Relaxed structures from a DFT study of these cases:
- solid SiF4; molecular crystal, 1 formula unit per primitive cell, hypothetical packing copied from the Ge analogue
- gaseous SiF4; 1 formula unit per primitive cell, hypothetical packing copied from the Ge analogue

They can include metastable forms, forms that only their symmetry keeps from distorting, and reference structures, such as a clean host or a free molecule. Many lattices were held, and may come from another functional.

The crystal (SiF4), relaxed in rev-vdW-DF2 with the lattice free:
{"group": "I-43m", "cell": {"a": 5.431}, "sites": [["F", "8c", 0.1682, 0.1682, 0.1682], ["Si", "2a", 0, 0, 0]]}
